Relaxed structures from a DFT study of an As dangling bond (backed by one Al, one Ga and one In) near the interface of Al2O3 on As-terminated In0.5Ga0.5As(001)

They can include metastable forms and reference structures, such as a clean host or a free molecule. Learned potentials proposed many of the starting structures, and made any amorphous part.

A reaction's end (Al58As56Ga24H6In24O81), relaxed in r2SCAN:
249
Lattice="11.849 0 0 0 11.7451 0 -0.5169 -0.4714 31.2563" pbc="T T T"
As 0.934 0.744 0.227
As 7.955 2.071 0.239
As 4.083 4.558 0.185
As 8.148 7.77 0.278
As 10.654 4.831 0.406
H 5.223 5.515 0.457
As 0.685 6.49 0.499
As 3.507 9.399 0.641
As 9.643 9.714 0.655
In 11.808 2.756 1.573
In 5.812 8.78 1.641
Ga 2.645 11.479 1.616
In 5.731 2.879 1.705
Ga 8.556 0.014 1.754
Ga 2.631 5.662 1.894
Ga 9.017 5.944 1.863
In 11.718 8.598 1.9
As 4.106 1.28 3.048
As 10.101 1.391 3.13
As 7.391 4.406 3.105
As 4.19 7.169 3.165
As 1.416 4.103 3.32
As 1.407 10.131 3.318
As 7.304 10.204 3.257
As 10.15 7.28 3.526
Ga 8.697 2.834 4.587
Ga 2.856 2.718 4.698
In 5.726 5.71 4.69
Ga 2.82 8.623 4.675
In 11.599 11.613 4.687
In 5.667 11.661 4.681
In 11.727 5.639 4.797
Ga 8.678 8.744 4.798
As 1.431 1.287 6.146
As 7.335 1.369 6.101
As 4.181 4.202 6.175
As 10.028 4.224 6.175
As 1.467 7.181 6.179
As 7.292 7.22 6.171
As 4.135 10.132 6.157
As 10.055 10.179 6.229
Ga 8.677 -0.088 7.62
In 11.682 2.771 7.613
Ga 2.805 5.696 7.614
Ga 8.678 5.747 7.615
In 11.682 8.651 7.636
Ga 2.77 11.574 7.637
In 5.772 2.772 7.667
In 5.728 8.691 7.664
As 4.15 1.295 9.11
As 10.067 1.328 9.085
As 1.416 4.264 9.079
As 7.335 4.292 9.115
As 4.138 7.168 9.085
As 10.048 7.198 9.095
As 1.419 10.121 9.119
As 7.339 10.18 9.1
Ga 2.783 2.796 10.538
Ga 8.727 2.817 10.533
In 5.758 -0.139 10.62
In 11.658 -0.14 10.563
In 5.706 5.731 10.597
In 11.629 5.697 10.555
Ga 2.775 8.61 10.556
Ga 8.697 8.704 10.566
As 1.389 1.378 12
As 7.371 1.404 12.029
As 1.366 7.162 12.014
As 7.309 7.225 12.018
As 4.182 10.043 12.004
As 4.124 4.231 12.067
As 10.079 4.203 12.059
As 10.079 10.158 12.053
Ga 2.792 -0.163 13.31
Ga 8.661 5.709 13.411
Ga 8.763 -0.023 13.488
Ga 2.673 5.663 13.49
In -0.186 8.648 13.517
In -0.164 2.784 13.612
In 5.797 2.837 13.566
In 5.754 8.636 13.61
As 4.138 1.241 14.792
As 1.426 10.247 14.824
As 4.006 7.108 14.94
As 9.97 7.137 14.88
As 7.416 10.271 14.897
As 1.389 4.244 15.149
As 7.32 4.419 15.061
As 10.127 1.335 15.152
Ga 8.785 8.778 16.32
Ga 2.849 8.854 16.277
In 5.624 -0.206 16.373
Ga 2.782 2.516 16.413
Ga 8.698 2.927 16.468
In 11.526 5.782 16.489
In -0.091 -0.237 16.625
In 5.518 5.715 16.584
As 0.755 7.97 17.509
As 6.583 7.971 17.51
H 8.42 0.324 17.736
As 2.121 0.579 17.789
As 7.315 1.364 17.765
As 4.559 3.508 17.76
As 10.642 9.459 17.935
As 4.666 9.598 17.867
As 9.979 4.511 18.242
H 1.081 7.679 18.961
Al 3.001 3.962 19.433
O 9.607 -0.236 19.735
O 1.4 4.675 19.741
O 6.873 5.901 19.819
Al -0.174 3.758 19.855
Al 6.915 7.852 19.903
O -0.007 1.972 19.957
Al 8.628 5.715 19.968
Al 1.57 1.071 20.078
Al 7.463 1.754 20.19
O 6.939 9.626 20.179
O 4.522 0.37 20.307
O 8.769 7.491 20.395
Al 10.401 1.059 20.494
O 9.132 2.342 20.517
Al 8.332 10.678 20.51
O 2.738 2.511 20.646
O 3.815 5.175 20.551
Al 5.626 10.835 20.614
O 6.099 2.81 20.702
Al 4.496 1.984 20.75
O 7.128 0.177 20.948
Al 5.47 5.757 20.871
Al 2.124 5.854 21.03
O 5.45 7.525 21.078
O 1.138 -0.102 21.281
O 2.629 7.532 21.392
O 11.141 3.877 21.582
O 8.737 4.967 21.598
O 0.38 6.403 21.586
Al 9.845 8.253 21.65
O -0.307 8.909 21.829
O 9.126 9.878 21.874
Al 9.333 3.333 22.012
Al 4.138 8.331 21.997
O 4.734 10.047 22.003
O 10.497 0.746 22.273
O 6.235 5.141 22.4
Al 1.077 7.868 22.372
Al 0.651 10.416 22.363
O 4.41 2.671 22.489
Al 6.177 3.34 22.456
O 1.982 4.777 22.491
O 7.794 2.561 22.641
Al 0.18 5.002 22.619
Al 2.708 3.211 22.735
Al 7.922 5.91 22.914
O 9.291 7.171 22.981
O 1.937 9.411 23.018
Al 9.735 10.858 23.212
Al 11.41 1.851 23.331
O 1.236 2.432 23.299
Al 4.794 10.986 23.567
O 5.889 0.755 23.735
O 10.099 3.007 23.671
O 4.099 7.724 23.701
O 11.41 10.732 23.814
O 8.473 0.032 24.008
Al 7.47 1.489 24.011
O 3.532 0.521 24.105
O 1.223 7.316 24.073
O 7.091 7.074 24.211
O 6.113 3.157 24.305
O 11.437 5.181 24.306
Al 4.633 1.947 24.426
O 8.309 4.863 24.379
O 6.136 10.018 24.36
Al 2.58 8.576 24.548
O 9.059 9.446 24.521
O 3.22 3.301 24.606
Al 8.812 7.724 24.616
Al 5.394 7.189 24.765
O 3.767 9.973 24.837
Al 9.955 4.302 24.896
O -0.035 1.398 25.006
Al 7.717 10.454 24.954
Al 6.677 4.629 25.103
Al 1.522 2.39 25.203
O 5.115 5.485 25.253
Al 0.807 6.098 25.301
Al -0.133 -0.289 25.395
Al 3.02 -0.295 25.66
O 7.892 1.664 25.808
Al 3.6 4.62 25.795
O 2.463 5.894 25.908
O 1.356 10.739 25.931
O 9.572 6.969 25.952
Al 5.321 9.85 25.979
O 0.968 3.676 26.235
O 2.457 1.301 26.272
O 4.941 1.969 26.252
O 5.331 8.092 26.296
O 2.236 8.435 26.307
O 9.855 3.458 26.443
O 10.316 0.034 26.479
Al 9.526 1.665 26.595
O 7.113 10.25 26.59
O 6.817 4.092 26.75
Al 6.552 2.327 26.769
O 0.298 6.709 26.892
O 4.417 11.115 26.865
Al 10.587 7.546 27.241
O 11.15 9.244 27.259
Al 1.143 9.55 27.336
O 3.51 3.848 27.434
Al 3.498 2.031 27.525
Al 2.147 6.974 27.45
Al 1.099 3.65 27.971
Al 5.201 7.609 28.026
Al 10.625 10.816 27.988
O 3.833 6.501 28.175
Al 9.69 3.706 28.298
Al 6.761 4.851 28.341
Al 7.694 10.013 28.254
O 9.374 1.93 28.365
O 6.892 2.031 28.438
O 6.6 6.588 28.406
O 8.426 8.464 28.369
O 0.465 11.123 28.374
O 1.849 2.125 28.608
Al 4.752 11.22 28.631
O 11.351 4.098 28.682
O 1.685 5.286 28.694
O 1.785 8.438 28.654
O 9.049 11.113 28.718
O 8.466 4.912 28.763
O 10.352 6.752 28.834
O 4.7 9.152 28.76
O 4.455 1.338 28.89
Al 3.62 4.881 28.957
O 6.546 11.169 29.002
Al 8.451 6.862 29.102
Al 7.994 0.804 29.205
O 5.421 4.114 29.213
O 2.975 11.04 29.167
Al 1.552 0.458 29.343
Al -0.08 5.723 29.351
Al 3.065 9.282 29.576
Al 5.653 2.365 29.709
H 5.205 6.803 30.479
H 4.482 6.982 30.545
H 9.545 9.455 30.482

A reaction's end (Al58As56Ga24H6In24O81), relaxed in r2SCAN:
249
Lattice="11.849 0 0 0 11.7451 0 -0.5169 -0.4714 31.2563" pbc="T T T"
As 0.933 0.742 0.227
As 7.954 2.07 0.239
As 4.083 4.559 0.186
As 8.147 7.769 0.279
As 10.656 4.831 0.406
H 5.224 5.516 0.457
As 0.686 6.49 0.499
As 3.506 9.398 0.642
As 9.643 9.712 0.655
In 11.809 2.755 1.574
In 5.812 8.779 1.642
Ga 2.645 11.478 1.617
In 5.732 2.878 1.705
Ga 8.557 0.013 1.754
Ga 2.632 5.661 1.895
Ga 9.018 5.943 1.863
In 11.719 8.597 1.902
As 4.107 1.279 3.048
As 10.102 1.389 3.13
As 7.392 4.405 3.106
As 4.191 7.167 3.167
As 1.418 4.101 3.321
As 1.408 10.129 3.319
As 7.305 10.203 3.258
As 10.151 7.278 3.527
Ga 8.698 2.833 4.587
Ga 2.857 2.716 4.699
In 5.727 5.708 4.69
Ga 2.821 8.621 4.676
In 11.599 11.611 4.687
In 5.668 11.659 4.681
In 11.728 5.637 4.798
Ga 8.679 8.742 4.798
As 1.433 1.284 6.147
As 7.337 1.366 6.101
As 4.182 4.2 6.176
As 10.03 4.222 6.176
As 1.468 7.178 6.18
As 7.294 7.217 6.171
As 4.137 10.129 6.158
As 10.057 10.177 6.23
Ga 8.678 -0.091 7.62
In 11.683 2.768 7.614
Ga 2.806 5.693 7.615
Ga 8.679 5.744 7.615
In 11.683 8.648 7.637
Ga 2.772 11.571 7.638
In 5.774 2.77 7.667
In 5.729 8.688 7.665
As 4.152 1.292 9.111
As 10.068 1.325 9.085
As 1.417 4.261 9.079
As 7.337 4.288 9.115
As 4.139 7.165 9.085
As 10.05 7.195 9.096
As 1.42 10.118 9.119
As 7.341 10.177 9.1
Ga 2.784 2.793 10.538
Ga 8.729 2.814 10.533
In 5.759 -0.142 10.621
In 11.659 -0.143 10.563
In 5.707 5.728 10.597
In 11.63 5.694 10.556
Ga 2.776 8.607 10.557
Ga 8.699 8.701 10.566
As 1.39 1.375 12
As 7.373 1.401 12.029
As 1.368 7.159 12.014
As 7.311 7.222 12.019
As 4.184 10.039 12.004
As 4.126 4.228 12.067
As 10.08 4.2 12.06
As 10.081 10.154 12.054
Ga 2.793 -0.167 13.31
Ga 8.662 5.706 13.412
Ga 8.764 -0.026 13.488
Ga 2.674 5.66 13.491
In -0.185 8.645 13.517
In -0.163 2.781 13.612
In 5.798 2.833 13.567
In 5.755 8.633 13.611
As 4.139 1.238 14.793
As 1.427 10.244 14.825
As 4.007 7.105 14.941
As 9.971 7.134 14.88
As 7.418 10.268 14.898
As 1.39 4.241 15.149
As 7.32 4.416 15.061
As 10.128 1.332 15.152
Ga 8.786 8.776 16.321
Ga 2.849 8.851 16.278
In 5.625 -0.209 16.373
Ga 2.783 2.514 16.413
Ga 8.698 2.924 16.468
In 11.526 5.779 16.489
In -0.091 -0.241 16.625
In 5.519 5.713 16.585
As 0.756 7.967 17.508
As 6.583 7.969 17.51
H 8.419 0.323 17.737
As 2.121 0.578 17.79
As 7.314 1.363 17.765
As 4.559 3.506 17.761
As 10.643 9.456 17.937
As 4.666 9.596 17.867
As 9.977 4.51 18.242
H 1.081 7.676 18.96
Al 2.999 3.962 19.433
O 9.604 -0.236 19.736
O 1.397 4.675 19.742
O 6.871 5.901 19.82
Al -0.176 3.758 19.856
Al 6.913 7.852 19.903
O -0.009 1.972 19.958
Al 8.626 5.715 19.968
Al 1.568 1.071 20.078
Al 7.461 1.754 20.191
O 6.937 9.626 20.179
O 4.519 0.37 20.308
O 8.766 7.491 20.395
Al 10.399 1.058 20.494
O 9.13 2.342 20.518
Al 8.329 10.678 20.511
O 2.736 2.511 20.646
O 3.813 5.175 20.551
Al 5.624 10.835 20.614
O 6.096 2.81 20.702
Al 4.494 1.984 20.75
O 7.126 0.177 20.948
Al 5.468 5.757 20.871
Al 2.122 5.854 21.03
O 5.448 7.525 21.078
O 1.136 -0.102 21.281
O 2.627 7.532 21.393
O 11.139 3.877 21.583
O 8.735 4.967 21.599
O 0.377 6.403 21.586
Al 9.843 8.253 21.65
O -0.309 8.909 21.83
O 9.124 9.878 21.874
Al 9.331 3.333 22.012
Al 4.136 8.331 21.997
O 4.731 10.047 22.004
O 10.495 0.746 22.274
O 6.233 5.141 22.4
Al 1.075 7.868 22.372
Al 0.649 10.416 22.364
O 4.408 2.671 22.489
Al 6.174 3.34 22.456
O 1.979 4.777 22.492
O 7.791 2.561 22.641
Al 0.178 5.003 22.619
Al 2.706 3.211 22.736
Al 7.92 5.91 22.914
O 9.289 7.171 22.981
O 1.935 9.411 23.018
Al 9.732 10.858 23.213
Al 11.408 1.851 23.332
O 1.234 2.432 23.299
Al 4.791 10.986 23.568
O 5.886 0.755 23.735
O 10.097 3.007 23.671
O 4.097 7.724 23.702
O 11.407 10.732 23.814
O 8.47 0.032 24.008
Al 7.467 1.488 24.011
O 3.529 0.521 24.105
O 1.221 7.316 24.073
O 7.089 7.074 24.212
O 6.111 3.157 24.305
O 11.435 5.18 24.306
Al 4.631 1.947 24.426
O 8.307 4.863 24.379
O 6.133 10.018 24.36
Al 2.578 8.575 24.548
O 9.057 9.446 24.522
O 3.218 3.301 24.607
Al 8.81 7.724 24.616
Al 5.392 7.189 24.765
O 3.765 9.973 24.838
Al 9.952 4.302 24.896
O -0.037 1.398 25.007
Al 7.714 10.454 24.955
Al 6.674 4.629 25.103
Al 1.519 2.39 25.203
O 5.113 5.485 25.254
Al 0.805 6.099 25.301
Al -0.136 -0.289 25.396
Al 3.017 -0.295 25.66
O 7.89 1.664 25.808
Al 3.598 4.62 25.795
O 2.46 5.894 25.908
O 1.354 10.739 25.931
O 9.57 6.969 25.953
Al 5.318 9.85 25.98
O 0.966 3.676 26.236
O 2.454 1.301 26.273
O 4.939 1.969 26.252
O 5.328 8.092 26.296
O 2.234 8.435 26.307
O 9.852 3.458 26.443
O 10.314 0.034 26.479
Al 9.523 1.664 26.595
O 7.11 10.25 26.59
O 6.815 4.092 26.749
Al 6.55 2.327 26.769
O 0.296 6.709 26.893
O 4.415 11.115 26.866
Al 10.585 7.546 27.241
O 11.148 9.244 27.26
Al 1.141 9.55 27.337
O 3.508 3.848 27.434
Al 3.496 2.031 27.526
Al 2.144 6.974 27.451
Al 1.096 3.65 27.971
Al 5.199 7.609 28.026
Al 10.623 10.816 27.988
O 3.831 6.501 28.176
Al 9.688 3.705 28.298
Al 6.758 4.851 28.341
Al 7.692 10.012 28.255
O 9.372 1.93 28.365
O 6.89 2.03 28.438
O 6.598 6.588 28.406
O 8.424 8.464 28.37
O 0.462 11.123 28.375
O 1.847 2.125 28.609
Al 4.75 11.22 28.632
O 11.349 4.098 28.682
O 1.683 5.286 28.694
O 1.783 8.438 28.654
O 9.046 11.113 28.718
O 8.464 4.912 28.763
O 10.35 6.751 28.835
O 4.698 9.152 28.76
O 4.452 1.338 28.89
Al 3.618 4.881 28.957
O 6.544 11.169 29.002
Al 8.449 6.862 29.103
Al 7.992 0.803 29.204
O 5.419 4.113 29.213
O 2.973 11.039 29.168
Al 1.549 0.458 29.344
Al -0.082 5.723 29.352
Al 3.063 9.282 29.576
Al 5.652 2.364 29.709
H 5.205 6.805 30.479
H 4.481 6.985 30.545
H 9.545 9.452 30.482

A reaction's end (Al58As56Ga24H6In24O81), relaxed in r2SCAN:
249
Lattice="11.849 0 0 0 11.7451 0 -0.5169 -0.4714 31.2563" pbc="T T T"
As 0.936 0.763 0.23
As 7.91 2.038 0.233
As 4.115 4.714 0.195
As 8.165 7.797 0.28
As 10.681 4.902 0.425
H 5.195 5.773 0.357
As 0.702 6.557 0.501
As 3.484 9.39 0.638
As 9.63 9.758 0.648
In 11.814 2.792 1.563
In 5.812 8.749 1.553
Ga 2.671 11.512 1.605
In 5.739 2.989 1.703
Ga 8.524 0.028 1.761
Ga 2.635 5.739 1.915
Ga 9.059 6.015 1.912
In 11.723 8.669 1.89
As 4.125 1.345 3.023
As 10.089 1.424 3.111
As 7.419 4.463 3.127
As 4.203 7.219 3.182
As 7.261 10.198 3.224
As 1.425 4.142 3.308
As 1.425 10.182 3.316
As 10.187 7.357 3.553
Ga 8.702 2.866 4.589
In 5.67 -0.046 4.652
Ga 2.862 2.757 4.688
In 5.732 5.751 4.702
Ga 2.828 8.672 4.681
In 11.599 11.662 4.672
In 11.742 5.675 4.799
Ga 8.664 8.795 4.791
As 1.434 1.328 6.137
As 7.336 1.396 6.091
As 4.184 4.237 6.174
As 10.035 4.262 6.171
As 1.476 7.22 6.18
As 7.3 7.261 6.175
As 4.142 10.183 6.153
As 10.055 10.225 6.217
Ga 8.68 -0.05 7.616
In 11.687 2.808 7.61
Ga 2.81 5.732 7.614
Ga 8.683 5.782 7.614
In 11.679 8.689 7.624
Ga 2.77 11.615 7.632
In 5.775 2.801 7.659
In 5.73 8.733 7.659
As 4.151 1.33 9.108
As 10.07 1.365 9.081
As 1.419 4.299 9.077
As 7.337 4.322 9.108
As 4.142 7.206 9.081
As 10.051 7.234 9.092
As 1.417 10.156 9.11
As 7.343 10.216 9.097
Ga 2.783 2.829 10.536
Ga 8.727 2.849 10.529
Ga 2.773 8.644 10.549
In 5.757 -0.107 10.616
In 11.657 -0.109 10.557
In 11.628 5.73 10.551
In 5.707 5.762 10.59
Ga 8.698 8.737 10.562
As 1.387 1.408 11.995
As 7.37 1.435 12.026
As 1.365 7.195 12.009
As 7.309 7.255 12.013
As 4.181 10.073 11.999
As 10.077 4.236 12.056
As 4.124 4.264 12.063
As 10.079 10.189 12.051
Ga 2.788 -0.135 13.305
Ga 8.657 5.738 13.409
Ga 8.759 0.005 13.485
Ga 2.67 5.694 13.485
In -0.189 8.676 13.514
In -0.169 2.812 13.606
In 5.793 2.865 13.562
In 5.751 8.662 13.604
As 4.133 1.268 14.788
As 1.424 10.273 14.821
As 4.002 7.136 14.937
As 9.967 7.164 14.879
As 7.413 10.295 14.893
As 10.123 1.362 15.148
As 1.384 4.272 15.143
As 7.314 4.445 15.057
Ga 8.781 8.805 16.32
Ga 2.843 8.878 16.276
In 5.617 -0.183 16.366
Ga 2.775 2.543 16.406
Ga 8.691 2.951 16.464
In 11.519 5.804 16.487
In -0.097 -0.214 16.618
In 5.51 5.738 16.58
As 0.751 7.992 17.505
As 6.577 7.992 17.507
H 8.41 0.347 17.728
As 2.113 0.606 17.784
As 7.305 1.387 17.756
As 4.549 3.53 17.757
As 10.639 9.483 17.935
As 4.664 9.622 17.866
As 9.967 4.526 18.235
H 1.079 7.704 18.957
Al 2.983 3.968 19.428
O 9.579 -0.231 19.73
O 1.381 4.679 19.737
Al -0.192 3.761 19.849
O 6.854 5.907 19.813
Al 6.896 7.857 19.901
O -0.028 1.974 19.954
Al 8.61 5.721 19.962
Al 1.55 1.074 20.076
Al 7.44 1.761 20.182
O 6.917 9.627 20.183
O 4.49 0.374 20.307
O 8.75 7.496 20.39
Al 10.377 1.062 20.487
O 9.11 2.348 20.51
O 3.795 5.179 20.55
Al 8.305 10.683 20.509
Al 5.596 10.836 20.602
Al 4.475 1.987 20.75
O 2.717 2.519 20.651
O 6.075 2.815 20.697
O 7.098 0.183 20.936
Al 5.45 5.759 20.865
Al 2.103 5.858 21.027
O 5.43 7.527 21.075
O 1.119 -0.103 21.275
O 2.609 7.535 21.394
O 11.118 3.883 21.574
O 8.715 4.971 21.592
O 0.359 6.408 21.581
Al 9.823 8.258 21.648
O -0.329 8.91 21.831
O 9.105 9.883 21.87
Al 9.311 3.337 22.004
Al 4.119 8.331 21.998
O 4.708 10.049 21.998
O 10.474 0.747 22.266
O 6.214 5.144 22.396
Al 1.057 7.869 22.375
Al 0.63 10.418 22.361
O 4.391 2.671 22.488
Al 6.155 3.344 22.451
O 1.958 4.778 22.486
O 7.771 2.562 22.634
Al 0.157 5.007 22.611
Al 2.683 3.208 22.718
Al 7.9 5.913 22.909
O 9.266 7.175 22.977
O 1.911 9.411 23.023
Al 9.713 10.862 23.208
Al 11.386 1.851 23.324
O 1.213 2.429 23.288
Al 4.77 10.986 23.563
O 5.866 0.754 23.735
O 10.077 3.009 23.66
O 4.08 7.725 23.703
O 11.388 10.739 23.81
O 8.448 0.033 24.001
Al 7.446 1.49 24.005
O 3.509 0.521 24.099
O 1.21 7.306 24.073
O 7.069 7.072 24.215
O 6.092 3.159 24.301
O 11.414 5.184 24.297
Al 4.608 1.95 24.419
O 8.289 4.863 24.37
O 6.111 10.013 24.354
O 9.036 9.448 24.518
O 3.193 3.304 24.595
Al 8.789 7.726 24.614
Al 2.558 8.572 24.551
Al 5.372 7.189 24.769
O 3.744 9.972 24.834
Al 9.934 4.303 24.885
Al 7.692 10.454 24.947
O -0.061 1.405 25.002
Al 6.658 4.632 25.097
Al 1.497 2.399 25.191
O 5.093 5.484 25.253
Al 0.795 6.084 25.302
Al -0.155 -0.283 25.39
Al 2.995 -0.293 25.654
O 7.867 1.666 25.801
Al 3.575 4.619 25.785
O 2.455 5.907 25.918
O 1.331 10.743 25.929
O 9.546 6.968 25.951
Al 5.296 9.849 25.975
O 4.912 1.981 26.248
O 0.939 3.696 26.213
O 2.429 1.307 26.261
O 5.309 8.09 26.305
O 2.216 8.441 26.311
O 9.834 3.456 26.429
O 10.29 0.034 26.469
Al 9.501 1.663 26.584
O 7.087 10.253 26.582
O 6.802 4.097 26.744
Al 6.527 2.334 26.759
O 0.278 6.709 26.882
O 4.393 11.115 26.86
Al 10.571 7.54 27.233
O 11.123 9.243 27.254
Al 1.117 9.555 27.335
O 3.453 3.853 27.422
Al 3.466 2.036 27.517
Al 2.118 6.981 27.461
Al 1.076 3.661 27.953
Al 5.183 7.614 28.04
Al 10.596 10.815 27.977
O 3.808 6.522 28.23
Al 7.664 10.013 28.247
Al 9.667 3.709 28.274
Al 6.728 4.843 28.344
O 9.347 1.933 28.354
O 6.867 2.027 28.428
O 6.561 6.578 28.448
O 8.381 8.46 28.365
O 0.433 11.127 28.37
O 1.818 2.13 28.595
Al 4.72 11.212 28.627
O 11.325 4.098 28.674
O 8.443 4.911 28.746
O 1.652 5.291 28.689
O 1.748 8.44 28.654
O 9.021 11.113 28.707
O 10.328 6.753 28.83
O 4.676 9.156 28.767
O 4.415 1.329 28.881
Al 3.583 4.884 28.949
O 6.517 11.171 28.993
Al 8.427 6.86 29.101
Al 7.97 0.803 29.193
O 5.36 4.08 29.155
O 2.941 11.031 29.158
Al 1.525 0.46 29.334
Al -0.115 5.718 29.365
Al 3.034 9.273 29.575
Al 5.62 2.348 29.688
H 9.533 9.498 30.476
H 7.27 4.28 31.134
H 6.724 4.794 31.121

A reaction's end (Al58As56Ga24H6In24O81), relaxed in r2SCAN:
249
Lattice="11.849 0 0 0 11.7451 0 -0.5169 -0.4714 31.2563" pbc="T T T"
As 0.95 0.749 0.235
As 7.924 2.024 0.236
As 4.129 4.7 0.2
As 8.178 7.783 0.284
As 10.696 4.89 0.43
H 5.209 5.76 0.359
As 0.718 6.545 0.506
As 3.499 9.377 0.643
As 9.644 9.744 0.652
In -0.021 2.779 1.566
In 5.827 8.736 1.558
Ga 2.686 11.499 1.61
In 5.754 2.976 1.707
Ga 8.538 0.015 1.765
Ga 2.65 5.726 1.92
Ga 9.073 6.002 1.916
In 11.738 8.657 1.895
As 4.14 1.332 3.027
As 10.103 1.411 3.114
As 7.434 4.45 3.131
As 4.218 7.206 3.187
As 7.276 10.185 3.228
As 1.44 4.129 3.312
As 1.44 10.17 3.32
As 10.202 7.344 3.557
Ga 8.717 2.853 4.593
In 5.685 -0.058 4.657
Ga 2.877 2.744 4.692
In 5.747 5.739 4.706
Ga 2.843 8.659 4.685
In 11.613 11.649 4.676
In 11.757 5.662 4.803
Ga 8.679 8.783 4.795
As 1.449 1.315 6.141
As 7.351 1.384 6.095
As 4.199 4.224 6.178
As 10.05 4.25 6.175
As 1.492 7.207 6.184
As 7.316 7.248 6.179
As 4.157 10.171 6.157
As 10.07 10.212 6.222
Ga 8.696 -0.062 7.62
In 11.702 2.796 7.614
Ga 2.825 5.719 7.618
Ga 8.698 5.77 7.618
In 11.694 8.676 7.628
Ga 2.785 11.602 7.637
In 5.79 2.788 7.663
In 5.745 8.721 7.664
As 4.166 1.318 9.112
As 10.085 1.353 9.085
As 1.435 4.287 9.082
As 7.352 4.31 9.112
As 4.157 7.194 9.085
As 10.067 7.222 9.096
As 1.433 10.143 9.114
As 7.359 10.204 9.101
Ga 2.798 2.817 10.54
Ga 8.742 2.837 10.534
In 5.772 -0.119 10.621
In 11.672 -0.122 10.561
In 5.722 5.749 10.594
In 11.644 5.717 10.555
Ga 2.788 8.631 10.554
Ga 8.713 8.724 10.566
As 1.402 1.396 11.999
As 7.385 1.422 12.03
As 1.381 7.182 12.013
As 7.325 7.242 12.017
As 4.196 10.06 12.003
As 10.092 4.223 12.06
As 4.139 4.252 12.068
As 10.094 10.176 12.055
Ga 2.803 -0.148 13.309
Ga 8.672 5.725 13.413
Ga 8.774 -0.008 13.489
Ga 2.685 5.681 13.489
In -0.174 8.663 13.519
In -0.154 2.799 13.61
In 5.808 2.852 13.566
In 5.765 8.649 13.608
As 4.147 1.254 14.792
As 1.44 10.26 14.826
As 4.017 7.123 14.941
As 9.982 7.151 14.883
As 7.427 10.282 14.897
As 1.399 4.259 15.147
As 7.329 4.432 15.062
As 10.137 1.349 15.152
Ga 8.795 8.792 16.324
Ga 2.858 8.865 16.281
In 5.632 -0.197 16.37
Ga 2.789 2.53 16.41
Ga 8.705 2.938 16.468
In 11.534 5.79 16.492
In -0.082 -0.227 16.622
In 5.524 5.725 16.585
As 0.766 7.979 17.51
As 6.592 7.978 17.511
H 8.424 0.333 17.732
As 2.127 0.593 17.788
As 7.319 1.373 17.76
As 4.563 3.516 17.761
As 10.654 9.47 17.94
As 4.679 9.609 17.87
As 9.981 4.512 18.239
H 1.094 7.691 18.962
Al 2.997 3.953 19.432
O 9.592 -0.246 19.735
O 1.394 4.664 19.741
O 6.867 5.892 19.818
Al -0.179 3.746 19.853
Al 6.909 7.841 19.905
O -0.015 1.958 19.958
Al 8.623 5.706 19.966
Al 1.564 1.059 20.08
Al 7.453 1.746 20.186
O 6.93 9.612 20.189
O 4.503 0.358 20.312
O 8.764 7.481 20.395
Al 10.39 1.046 20.491
O 9.123 2.332 20.514
Al 8.318 10.668 20.514
O 3.808 5.163 20.555
Al 5.608 10.82 20.605
O 2.73 2.504 20.655
O 6.088 2.8 20.702
Al 4.488 1.971 20.755
O 7.111 0.168 20.939
Al 5.464 5.744 20.869
Al 2.117 5.842 21.032
O 5.443 7.512 21.08
O 1.132 -0.118 21.279
O 2.622 7.52 21.398
O 11.132 3.867 21.578
O 8.728 4.956 21.596
O 0.372 6.393 21.586
Al 9.836 8.243 21.652
O -0.316 8.895 21.836
O 9.118 9.868 21.874
Al 9.324 3.322 22.008
Al 4.133 8.315 22.002
O 4.721 10.033 22.003
O 10.487 0.732 22.271
O 6.228 5.129 22.4
Al 1.07 7.854 22.38
Al 0.644 10.402 22.365
O 4.404 2.656 22.493
Al 6.169 3.329 22.456
O 1.971 4.763 22.491
O 7.784 2.547 22.638
Al 0.17 4.991 22.616
Al 2.697 3.194 22.723
Al 7.913 5.898 22.914
O 9.279 7.16 22.982
O 1.924 9.395 23.028
Al 9.726 10.846 23.213
Al 11.399 1.836 23.328
O 1.226 2.413 23.293
Al 4.783 10.97 23.567
O 5.879 0.739 23.74
O 10.09 2.994 23.665
O 4.093 7.71 23.708
O 11.402 10.724 23.814
O 8.461 0.018 24.005
Al 7.459 1.475 24.009
O 3.522 0.506 24.104
O 1.223 7.291 24.077
O 7.082 7.056 24.219
O 6.105 3.144 24.306
O 11.427 5.169 24.301
Al 4.622 1.935 24.423
O 8.302 4.848 24.375
O 6.124 9.998 24.358
O 9.05 9.432 24.522
O 3.206 3.289 24.6
Al 8.802 7.71 24.619
Al 2.571 8.557 24.555
Al 5.385 7.174 24.774
O 3.757 9.957 24.839
Al 9.947 4.288 24.889
O -0.048 1.39 25.007
Al 7.705 10.439 24.951
Al 6.671 4.617 25.102
Al 1.51 2.384 25.195
O 5.106 5.468 25.258
Al 0.808 6.068 25.306
Al -0.142 -0.298 25.395
Al 3.008 -0.309 25.659
O 7.88 1.651 25.805
Al 3.588 4.604 25.789
O 2.468 5.892 25.923
O 1.344 10.728 25.934
O 9.559 6.952 25.955
Al 5.309 9.834 25.98
O 0.953 3.681 26.218
O 2.442 1.292 26.265
O 4.925 1.966 26.253
O 5.323 8.074 26.31
O 2.229 8.426 26.316
O 9.847 3.441 26.433
O 10.303 0.018 26.474
Al 9.514 1.648 26.589
O 7.1 10.238 26.586
O 6.815 4.082 26.749
Al 6.54 2.319 26.763
O 0.291 6.693 26.887
O 4.406 11.1 26.864
Al 10.584 7.525 27.238
O 11.137 9.228 27.259
Al 1.13 9.54 27.34
O 3.466 3.838 27.427
Al 3.48 2.021 27.522
Al 2.131 6.966 27.466
Al 1.089 3.646 27.958
Al 5.196 7.599 28.044
Al 10.609 10.799 27.982
O 3.821 6.507 28.234
Al 9.68 3.694 28.278
Al 6.741 4.828 28.349
Al 7.677 9.998 28.252
O 9.361 1.918 28.358
O 6.88 2.011 28.431
O 8.394 8.445 28.369
O 0.445 11.112 28.375
O 6.574 6.563 28.453
O 1.831 2.115 28.599
Al 4.734 11.197 28.631
O 11.338 4.082 28.678
O 1.665 5.276 28.695
O 1.762 8.425 28.659
O 9.034 11.098 28.711
O 8.456 4.895 28.751
O 10.341 6.738 28.835
O 4.69 9.141 28.771
O 4.429 1.314 28.886
Al 3.596 4.869 28.954
O 6.53 11.156 28.998
Al 8.44 6.845 29.106
Al 7.983 0.788 29.197
O 5.373 4.064 29.16
O 2.954 11.016 29.162
Al 1.538 0.446 29.339
Al -0.102 5.702 29.371
Al 3.047 9.258 29.58
Al 5.634 2.333 29.692
H 9.547 9.483 30.48
H 7.283 4.265 31.138
H 6.74 4.781 31.126
